Relaxed structures from a DFT study of interstitial H near the interface of amorphous SiO2 on amorphous InGaZnO4

They can include metastable forms and reference structures, such as a clean host or a free molecule. Learned potentials proposed many of the starting structures, and made any amorphous part.

A periodic cell (Ga20HIn20O150Si35Zn20, charge -1), relaxed in HSE06:
246
Lattice="11 0 0 0 11 0 0 0 26.3236" pbc="T T T"
Si 9.385 10.037 0.04
O 10.087 0.436 0.19
O 5.653 1.765 0.232
O 7.692 10.111 0.164
O 4.375 4.114 0.329
O 6.802 4.338 0.303
O 4.49 10.031 0.288
Zn 9.321 2.05 0.598
Zn 0.372 5.782 0.601
O 1.522 7.406 0.57
O 2.07 2.425 0.654
O 1.89 10.301 0.819
Ga 6.701 0.51 0.95
In 5.426 5.881 0.94
O 9.481 6.017 1.085
O 6.651 7.557 1.125
O 9.99 9.038 1.183
H 7.928 1.395 1.513
Zn 3.023 3.917 1.845
In 8.619 7.625 1.916
Ga 0.935 8.779 1.882
O 9.355 3.236 2.105
In 1.889 0.986 2.15
O 1.162 4.789 2.2
Zn 4.5 9.512 2.364
O 6.06 10.815 2.505
O 4.424 5.47 2.717
O 2.704 8.509 2.834
Ga 10.87 3.675 2.958
O 10.987 7.544 3.101
Zn 7.978 2.405 3.154
O 6.138 2.902 3.195
O 0.722 10.319 3.165
O 3.239 2.591 3.294
O 3.476 10.994 3.26
O 0.647 2.099 3.495
Zn 3.762 7.088 3.736
O 8.201 8.611 3.694
Ga 5.639 4.555 3.816
In 5.043 1.267 3.89
O 7.1 5.676 3.925
Zn 0.894 6.017 3.885
Zn 7.371 10.33 3.909
Ga 2.261 9.891 4.148
O 8.594 0.883 4.225
O 5.198 8.337 4.191
O 10.43 4.61 4.525
In 10.665 0.643 4.695
Zn 6.854 7.448 4.85
In 9.992 8.22 4.797
O 2.492 6.241 4.936
Ga 2.49 2.27 4.975
O 6.152 0.031 5.294
O 1.791 0.585 5.383
In 8.476 4.977 5.36
O 4.825 4.671 5.475
O 4.216 1.963 5.735
O 7.292 3.285 5.731
O 2.676 9.064 5.709
O 10.639 9.866 5.772
O 8.644 6.993 5.859
Zn 5.053 9.352 5.895
O 1.889 3.621 6.118
O 0.233 7.065 6.122
In 7.903 1.338 6.326
O 10.116 1.929 6.3
Ga 3.172 5.01 6.258
Zn 10.925 3.71 6.361
Ga 1.944 7.568 6.503
Ga 5.686 3.639 6.785
O 6.245 7.992 6.917
In 1.982 10.533 7.234
Ga 4.484 1.018 7.323
O 9.469 4.831 7.31
O 8.204 10.556 7.356
O 2.996 6.394 7.457
Ga 10.023 6.686 7.499
O 4.309 10.207 7.518
O 6.051 1.888 7.641
Zn 10.056 9.887 7.625
O 6.572 4.991 7.797
Ga 7.545 8.908 7.822
O 3.982 3.926 7.877
O 2.819 1.282 8.114
O 1.642 8.68 8.197
Zn 10.338 1.706 8.318
O 9.227 8.189 8.268
O 8.454 2.254 8.426
Zn 5.738 6.717 8.416
O 0.331 0.056 8.458
Ga 2.438 3.011 8.477
Ga 7.986 4.057 8.601
O 0.601 3.304 8.682
O 0.36 6.227 8.807
Ga 6.718 1.512 9.43
In 2.316 6.996 9.396
O 4.375 7.688 9.513
O 6.854 9.176 9.524
Ga 10.814 4.712 9.639
In 4.742 9.681 9.639
Zn 4.841 4.136 9.793
O 5.046 0.705 9.878
O 6.62 3.334 9.953
O 8.979 4.861 9.955
Zn 0.971 9.665 9.989
O 3.143 3.025 10.257
O 6.345 6.207 10.469
O 3.54 5.583 10.566
O 7.715 0.762 10.8
In 8.356 9.728 10.817
O 2.854 10.135 10.764
O 10.332 10.339 10.838
In 3.249 1.127 11.048
O 1.421 7.99 11.103
Ga 7.972 5.841 11.225
O 0.578 4.959 11.311
Ga 4.814 6.761 11.334
O 9.83 2.494 11.437
Zn 2.418 4.301 11.528
O 9.044 7.25 11.669
Ga 10.647 0.882 11.835
In 7.795 2.682 11.782
O 1.345 1.565 12.012
O 4.758 8.477 12.115
In 0.162 6.89 12.339
O 5.793 2.492 12.395
Zn 10.629 3.817 12.616
O 7.643 4.636 12.581
In 2.719 8.912 12.729
O 7.577 9.481 12.725
O 3.675 1.145 13.126
O 4.608 5.704 13.085
O 9.979 0.026 13.397
O 2.227 6.851 13.392
O 2.502 4.169 13.466
Zn 8.541 7.931 13.484
Ga 5.786 9.203 13.545
Zn 7.963 0.203 13.626
Si 5.192 1.543 13.589
O 10.274 5.473 13.644
O 5.991 0.127 13.714
O 10.431 8.366 13.692
O 1.402 10.101 13.797
In 6.019 4.234 13.902
Si 3.161 5.623 13.905
In 1.957 2.057 14.014
O 8.284 2.079 13.978
O 10.909 2.67 14.162
Si 10.86 9.853 14.15
O 6.77 7.838 14.453
O 4.135 9.222 14.558
O 5.206 2.553 14.819
Si 9.507 2.516 14.968
Si 9.801 5.42 15.187
O 9.12 3.994 15.526
O 6.385 5.365 15.509
O 3.456 5.659 15.495
O 8.723 6.617 15.457
Si 7.085 6.763 15.65
O 10.327 9.987 15.691
O 2.128 1.985 15.99
O 0.103 5.619 16.107
Si 4.107 9.698 16.117
O 9.733 1.504 16.204
O 5.402 10.633 16.338
O 2.782 10.5 16.547
O 7.905 10.751 16.612
Si 9.512 10.974 16.672
Si 3.645 5.145 17.022
O 4.425 3.755 17.061
O 6.726 7.411 17.086
O 4.293 8.47 17.137
Si 2.506 0.988 17.163
Si 6.515 0.204 17.335
O 6.343 1.808 17.467
Si 0.612 5.47 17.616
O 2.152 4.993 17.65
Si 5.333 7.511 17.909
O 3.815 1.435 18.019
Si 4.978 2.553 17.956
O 4.525 6.121 17.974
O 10.014 10.695 18.17
O 1.327 0.909 18.262
O 0.496 6.945 18.277
O 10.655 4.453 18.436
O 6.395 10.575 18.824
Si 10.965 0.66 19.052
O 10.095 2.004 19.252
O 5.314 3.14 19.428
O 5.776 8.092 19.366
O 2.512 8.034 19.617
Si 10.367 3.513 19.715
Si 1.056 7.335 19.724
Si 5.798 9.614 19.97
O 4.24 9.887 20.34
O 0.279 0.001 20.482
O 3.106 4.103 20.504
O 0.068 8.375 20.464
O 9.12 4.054 20.598
O 1.202 5.994 20.599
O 0.664 3.45 20.668
Si 4.682 3.865 20.702
O 5.308 5.342 20.939
Si 3.242 8.746 20.881
Si 1.708 4.566 21.131
Si 0.529 9.667 21.336
O 6.587 9.845 21.352
O 2.088 9.482 21.739
O 3.959 7.581 21.752
O 4.915 2.945 22.004
Si 4.938 6.359 22.143
Si 8.762 3.94 22.171
O 7.512 2.954 22.382
O 6.324 6.976 22.625
O 1.783 4.699 22.73
O 10.704 9.743 22.693
O 8.411 5.38 22.803
O 8.753 7.968 22.869
Si 6.667 10.397 22.892
Si 6.094 2.482 23.003
O 10.069 3.43 22.975
O 6.041 0.879 23.069
O 8.261 10.55 23.179
O 4.241 5.466 23.32
Si 7.762 6.772 23.296
Si 9.333 9.374 23.419
Si 2.843 4.899 23.922
O 5.983 9.4 23.936
O 5.864 3.209 24.433
Si 10.458 3.406 24.544
O 2.914 3.428 24.627
O 0.613 2.298 24.774
O 2.321 6.108 24.881
O 7.574 6.691 24.901
O 9.646 9.236 24.986
O 2.805 0.708 25.132
O 2.667 8.925 25.056
O 10.755 4.858 25.228
O 9.042 3.059 25.315
Si 2.126 2.193 25.365
Si 2.699 7.436 25.745
In 8.578 5.103 25.839
In 6.024 8.665 25.787
Si 2.992 10.278 25.937
Si 5.654 3.277 26.047
O 4.268 7.257 26.186

A periodic cell (Ga40HIn40O300Si70Zn40, charge +1), relaxed in HSE06:
491
Lattice="11 11 0 -11 11 0 0 0 26.3236" pbc="T T T"
O -6.246 10.31 0.002
O -4.083 15.539 0.03
Si 9.294 10.05 0.086
Si -1.697 10.077 0.12
O -3.386 9.97 0.173
O 7.606 9.96 0.162
O 9.747 11.508 0.45
O -4.286 12.894 0.399
O 6.722 12.896 0.418
O 1.548 7.495 0.523
O -1.272 11.546 0.505
Zn -2.236 13.1 0.467
O -6.344 14.781 0.534
O 1.526 18.476 0.52
Zn 0.426 5.802 0.594
Zn 8.858 13.129 0.596
O 4.655 14.753 0.568
Zn 0.394 16.8 0.627
O 2.193 2.502 0.72
Ga -4.744 11.146 0.714
Ga 6.272 11.16 0.716
O 2.183 13.513 0.725
O -8.865 10.449 0.811
O 2.154 10.463 0.806
In -5.608 5.798 0.915
In 5.382 5.805 0.904
O -1.483 6.042 0.993
O 6.655 7.441 1.091
O -4.371 7.465 1.118
O -1.58 16.863 1.086
O -1.03 19.972 1.127
O -1.017 9.029 1.175
In -2.401 7.586 1.876
Ga 0.926 8.698 1.93
H -2.2 15.273 1.862
In -2.392 18.559 1.879
Ga 0.93 19.702 1.924
Zn 2.972 3.881 1.991
Zn 3.038 14.863 1.978
O -1.959 3.208 2.186
O 1.039 4.724 2.193
In -9.099 12.002 2.189
In 1.905 11.999 2.19
O -1.963 14.362 2.154
O 1.063 15.753 2.208
O -4.966 10.784 2.475
O 6.045 10.763 2.473
O 4.312 5.404 2.665
Zn -6.394 9.377 2.74
Zn 4.618 9.375 2.747
O 4.323 16.399 2.679
O -8.294 8.451 2.85
O 2.728 8.46 2.842
Ga -0.322 3.598 2.868
Ga -0.205 14.614 2.927
O -0.024 7.468 3.094
O 0.755 10.236 3.119
O -0.06 18.459 3.075
O 0.733 21.233 3.113
O 0.294 12.92 3.165
O -5.014 13.843 3.156
O 5.962 13.819 3.2
O 0.436 1.991 3.296
O -7.5 10.929 3.345
O 3.513 10.935 3.354
O -7.874 13.529 3.443
O 3.024 13.525 3.446
Zn 7.838 13.491 3.474
O 8.16 8.545 3.637
O -2.841 8.552 3.649
Zn -3.188 13.506 3.572
Zn 3.654 6.984 3.757
Zn -3.586 10.305 3.836
Ga -5.461 15.51 3.787
Ga 5.552 15.5 3.807
Zn 3.666 17.986 3.761
O -3.987 5.601 3.925
Zn 0.792 5.888 3.92
Zn 7.416 10.297 3.85
O -3.959 16.573 3.896
In -5.978 12.2 4.005
In 5.044 12.17 4.034
Zn 0.791 16.933 3.963
Ga 2.242 9.844 4.159
Ga -8.776 9.852 4.165
O 8.547 11.838 4.246
O -2.439 11.858 4.193
O -5.86 8.214 4.276
O 5.141 8.189 4.277
O -0.644 4.508 4.503
O -0.65 15.501 4.508
In -0.367 11.6 4.65
In -0.369 0.621 4.651
Zn 6.844 7.389 4.833
In -1.053 8.153 4.772
In -1.06 19.174 4.773
O 2.417 6.124 4.939
Zn -4.16 7.392 4.861
O 2.427 17.133 4.952
Ga -8.443 13.197 5.178
Ga 2.571 13.193 5.21
O -4.819 10.903 5.258
O 6.165 10.857 5.269
In -2.589 4.936 5.382
O -9.265 11.553 5.388
O 1.716 11.563 5.386
In -2.616 15.95 5.439
O -6.233 15.576 5.455
O 4.755 15.562 5.464
O -3.687 14.143 5.557
O 7.296 14.16 5.584
O -8.379 9.011 5.712
O 2.623 9.011 5.713
O -0.472 9.831 5.713
O -0.451 20.839 5.714
O -2.413 6.949 5.818
O -2.424 17.964 5.807
O -6.738 12.882 5.898
O 4.263 12.862 5.902
Zn -5.926 9.318 5.985
Zn 5.065 9.294 5.998
O 0.188 7.008 6.101
O 0.19 18.008 6.089
O -0.888 1.856 6.309
O 1.871 3.557 6.258
Zn -0.127 3.651 6.349
Ga 3.151 4.977 6.291
O -0.902 12.851 6.296
O 1.862 14.561 6.259
Ga 3.153 15.973 6.309
In -3.072 12.236 6.368
In 7.939 12.257 6.369
Zn -0.128 14.641 6.383
Ga 1.886 7.526 6.53
Ga 1.894 18.528 6.531
Ga -5.375 14.511 6.748
Ga 5.649 14.521 6.752
O 6.238 7.943 6.983
O -4.763 7.952 6.972
O -1.55 4.785 7.284
In -9 10.481 7.255
In 2.001 10.48 7.255
O -1.534 15.797 7.289
O 2.996 6.378 7.451
Ga -0.98 6.618 7.512
O -2.818 10.505 7.454
O 8.181 10.511 7.451
O 2.996 17.379 7.46
Ga -0.958 17.628 7.524
Zn -0.952 9.809 7.6
O -6.75 10.149 7.561
O 4.243 10.144 7.573
O -4.868 12.837 7.598
O 6.129 12.834 7.604
O -4.38 15.896 7.636
Zn -0.955 20.829 7.597
O -4.408 4.909 7.677
Ga -6.496 11.968 7.654
Ga 4.506 11.963 7.666
Ga -3.468 8.846 7.908
Ga 7.533 8.852 7.905
O -7.002 14.89 7.9
O 3.989 14.884 7.904
O 2.736 12.266 8.147
O 1.58 8.617 8.18
O -8.261 12.266 8.151
O -1.772 19.122 8.247
O 1.579 19.615 8.18
O -1.779 8.115 8.257
Zn -0.648 12.639 8.349
Zn -0.64 1.652 8.35
Zn -5.296 6.627 8.402
Zn 5.711 6.626 8.403
O 0.315 10.975 8.445
O -2.517 13.227 8.441
O 8.483 13.23 8.444
Ga 2.391 3.019 8.456
O -10.682 10.98 8.451
Ga 2.39 14.015 8.471
Ga -3.037 4.03 8.61
Ga -3.045 15.021 8.62
O 0.557 3.256 8.734
O 0.55 14.252 8.729
O 0.372 6.154 8.781
O 0.379 17.151 8.789
In 2.293 6.969 9.407
Ga -4.203 12.487 9.406
Ga 6.801 12.491 9.405
In 2.299 17.973 9.414
O -6.644 7.641 9.506
O 4.351 7.638 9.507
O -4.148 9.131 9.61
O 6.853 9.127 9.609
Ga -0.216 4.678 9.664
In -6.246 9.62 9.726
In 4.753 9.617 9.73
O -5.979 11.717 9.664
O 5.02 11.716 9.672
Ga -0.216 15.673 9.668
Zn -6.185 15.08 9.845
Zn 4.823 15.085 9.838
O -2.049 4.895 9.925
O -4.386 14.308 9.922
O 6.618 14.308 9.929
O -2.05 15.893 9.923
Zn 0.919 9.646 10.002
Zn 0.917 20.648 10.001
O -7.891 14.011 10.248
O 3.111 14.01 10.256
O -4.698 6.138 10.433
O -4.7 17.132 10.42
O 3.498 5.551 10.57
O 3.502 16.554 10.573
O -8.143 10.125 10.742
O 2.857 10.126 10.75
O -3.341 11.728 10.832
O 7.656 11.727 10.832
In -2.656 9.701 10.921
In 8.342 9.704 10.92
O -0.698 10.359 10.856
O 10.3 10.356 10.857
In -7.853 12.119 11.017
In 3.155 12.12 11.03
O 1.39 7.994 11.095
O 1.39 18.995 11.098
Ga -3.061 5.836 11.222
Ga -3.063 16.836 11.219
O 0.534 4.968 11.326
Ga -6.211 6.731 11.326
Ga 4.785 6.731 11.317
O 0.538 15.965 11.328
O -1.23 2.503 11.444
O -1.226 13.504 11.444
Zn 2.366 4.279 11.527
Zn 2.374 15.283 11.534
O -2.014 7.267 11.681
O -2.015 18.264 11.68
In -3.253 13.642 11.829
In 7.744 13.644 11.825
Ga -0.412 0.895 11.868
Ga -0.407 11.896 11.87
O 1.287 1.586 12
O 1.29 12.588 12.006
O -6.246 8.488 12.064
O 4.756 8.486 12.061
O -5.273 13.493 12.347
In 0.135 6.904 12.355
O 5.724 13.496 12.353
In 0.136 17.903 12.357
Zn -0.435 3.837 12.624
O -3.392 4.625 12.573
Zn -0.428 14.834 12.626
O -3.397 15.625 12.567
In -8.296 8.907 12.742
In 2.703 8.908 12.74
O -3.422 9.486 12.829
O 7.579 9.484 12.829
O 4.579 5.71 13.07
O -7.382 12.135 13.075
O 3.619 12.137 13.088
O 4.581 16.709 13.075
O 2.203 6.854 13.383
O -1.065 11.036 13.428
O 9.936 11.035 13.429
O 2.204 17.854 13.387
O 2.472 4.168 13.456
Zn -2.485 7.895 13.541
Ga -5.241 9.195 13.536
Ga 5.761 9.194 13.534
Si -5.87 12.54 13.543
O 2.474 15.169 13.464
Zn -2.484 18.894 13.539
Si 5.133 12.541 13.551
O -0.746 5.494 13.66
O -0.591 8.379 13.704
O -5.063 11.133 13.672
O 5.939 11.132 13.67
O -0.748 16.493 13.658
O -0.591 19.378 13.704
O -9.624 10.121 13.758
O 1.375 10.121 13.759
Zn -3.084 11.191 13.8
Zn 7.917 11.19 13.801
Si 3.132 5.62 13.895
In -5.027 15.229 13.893
In 5.979 15.229 13.899
Si 3.135 16.621 13.901
In 1.921 2.066 14.005
O -2.758 13.094 14.015
In 1.922 13.067 14.015
O 8.241 13.092 14.014
O -0.129 2.683 14.15
Si -0.155 9.867 14.157
O -0.128 13.682 14.154
Si -0.155 20.866 14.157
O -4.333 7.77 14.415
O 6.668 7.768 14.414
O -6.908 9.216 14.522
O 4.091 9.219 14.517
O -5.863 13.548 14.776
O 5.145 13.548 14.784
Si -1.518 2.544 14.981
Si -1.518 13.545 14.984
Si -1.23 5.449 15.2
Si -1.228 16.45 15.2
O -2.333 6.641 15.414
O -2.332 17.64 15.416
O -1.897 4.021 15.54
O -4.632 5.313 15.527
O 3.429 5.638 15.482
O -1.893 15.022 15.543
O -4.63 16.309 15.522
O 3.438 16.64 15.487
Si -3.979 6.736 15.629
Si -3.979 17.733 15.627
O -0.63 10.017 15.717
O -0.628 21.015 15.716
O -8.88 12.999 15.973
O 2.115 13.004 15.985
O 0.04 5.688 16.148
Si -6.931 9.688 16.087
Si 4.07 9.693 16.082
O 0.047 16.69 16.142
O -1.26 1.541 16.216
O -1.263 12.541 16.218
O -5.61 10.595 16.287
O 5.391 10.6 16.279
O -8.243 10.507 16.517
O 2.76 10.513 16.515
O -3.098 10.781 16.465
O 7.904 10.782 16.459
Si -1.489 11.005 16.657
Si 9.513 11.005 16.657
Si 3.597 5.12 17.012
Si 3.609 16.122 17.017
O -4.324 7.402 17.054
O 6.672 7.396 17.053
O -6.757 8.454 17.098
O 4.244 8.457 17.091
Si -8.522 11.992 17.144
O -6.608 14.739 17.069
O 4.4 14.739 17.078
Si 6.519 11.191 17.245
Si 2.479 11.993 17.151
Si -4.482 11.191 17.25
O -4.687 12.787 17.405
O 6.316 12.785 17.41
O 2.1 4.966 17.63
Si 0.583 5.518 17.644
O 2.11 15.971 17.631
Si 0.593 16.52 17.637
Si -5.717 7.5 17.876
Si 5.276 7.497 17.87
Si -6.04 13.526 17.939
Si 4.965 13.526 17.949
O 4.464 6.114 17.957
O -7.209 12.414 18.012
O 3.793 12.416 18.018
O 4.477 17.113 17.965
O -1.076 10.763 18.188
O 9.925 10.763 18.187
O -9.727 11.919 18.217
O 1.277 11.911 18.228
O 0.558 7.003 18.294
O 0.564 18.002 18.293
O -0.399 4.55 18.5
O -0.385 15.545 18.489
O -4.519 10.537 18.73
O 6.48 10.527 18.718
Si -0.073 0.708 19.048
Si -0.074 11.704 19.051
O -0.909 2.071 19.285
O -5.248 8.083 19.323
O 5.741 8.077 19.319
O -0.905 13.072 19.289
O -5.652 14.09 19.415
O 5.355 14.088 19.425
O 2.593 8.128 19.597
O 2.601 19.111 19.606
Si 1.16 7.386 19.726
Si 1.158 18.386 19.728
Si -0.659 3.58 19.763
Si -0.64 14.581 19.755
Si -5.125 9.608 19.894
Si 5.873 9.603 19.885
O -6.651 9.964 20.32
O 4.35 9.968 20.317
O 3.129 15.011 20.45
O 3.11 3.961 20.468
O 0.174 8.388 20.523
O -10.719 11.034 20.462
O 0.263 11.026 20.467
O 0.173 19.401 20.507
O 1.381 6.029 20.561
O 1.351 17.035 20.579
O 0.639 3.531 20.708
O -1.895 4.104 20.694
O 0.662 14.524 20.697
Si -6.304 14.838 20.666
Si 4.709 14.847 20.674
O -1.872 15.123 20.684
O 5.226 5.361 20.852
Si -7.662 8.832 20.859
Si 3.331 8.842 20.853
O 5.27 16.358 20.872
Si 1.774 4.574 21.102
Si 1.783 15.582 21.099
O -4.273 9.783 21.248
O 6.731 9.777 21.233
Si 0.614 9.725 21.337
Si 0.62 20.73 21.33
O -6.937 7.668 21.739
O 4.042 7.673 21.737
O -8.809 9.59 21.707
O 2.188 9.603 21.703
O -6.004 14.011 22.02
O 4.969 14.01 22.03
Si -5.976 6.413 22.066
Si 4.993 6.41 22.053
Si -2.179 3.963 22.277
Si -2.165 14.979 22.262
O 6.467 6.95 22.39
O -4.512 6.962 22.423
O -3.426 14.022 22.528
O 7.542 14.03 22.545
O 1.911 4.737 22.697
O -0.158 9.814 22.732
O 1.928 15.723 22.696
O -0.162 20.816 22.721
Si -4.236 10.363 22.773
Si 6.762 10.365 22.755
O -2.105 19.047 22.81
O -2.088 8.039 22.872
O -4.905 11.833 22.888
O 6.077 11.825 22.866
O -0.851 3.421 23.016
O -2.458 5.409 23.014
Si -4.862 13.429 22.985
Si 6.112 13.422 22.996
O -0.83 14.467 23.013
O -2.473 16.419 23.009
O -2.656 10.603 23.086
O 8.342 10.613 23.064
Si -3.139 6.879 23.222
Si -3.159 17.9 23.18
O 4.362 5.58 23.324
O 4.377 16.584 23.33
Si -1.555 9.481 23.416
Si 9.433 9.479 23.384
O 6.119 9.349 23.809
O -4.893 9.365 23.834
Si 2.918 5.069 23.895
Si 2.933 16.073 23.891
O -5.177 13.91 24.507
O 5.781 13.865 24.524
Si -0.437 3.449 24.583
Si -0.421 14.497 24.577
O 2.366 6.345 24.743
O 2.358 17.347 24.726
O 0.734 2.371 24.842
O 2.972 3.698 24.775
O -3.422 6.913 24.828
O 0.738 13.417 24.849
O 2.983 14.715 24.79
O -3.429 17.939 24.793
O -1.296 9.467 25.003
O -1.331 20.41 24.971
O -8.188 9.081 25.081
O 2.823 9.095 25.071
O -8.025 11.924 25.102
O 2.971 11.94 25.097
O -0.119 4.942 25.175
O -0.141 16 25.176
O -1.86 3.173 25.345
O -1.852 14.219 25.33
Si 2.25 2.374 25.424
Si 2.26 13.391 25.43
In -2.304 5.263 25.636
In -4.824 8.442 25.616
In 6.165 8.472 25.617
In -2.319 16.319 25.556
Si 2.744 7.589 25.709
Si 2.735 18.574 25.712
Si -7.851 10.481 25.876
Si 3.16 10.495 25.868
Si -5.041 14.23 26.078
Si 5.955 14.209 26.09
O -6.714 7.28 26.198
O 4.3 7.301 26.188
O -4.13 4.555 26.308
O 4.769 10.325 26.305
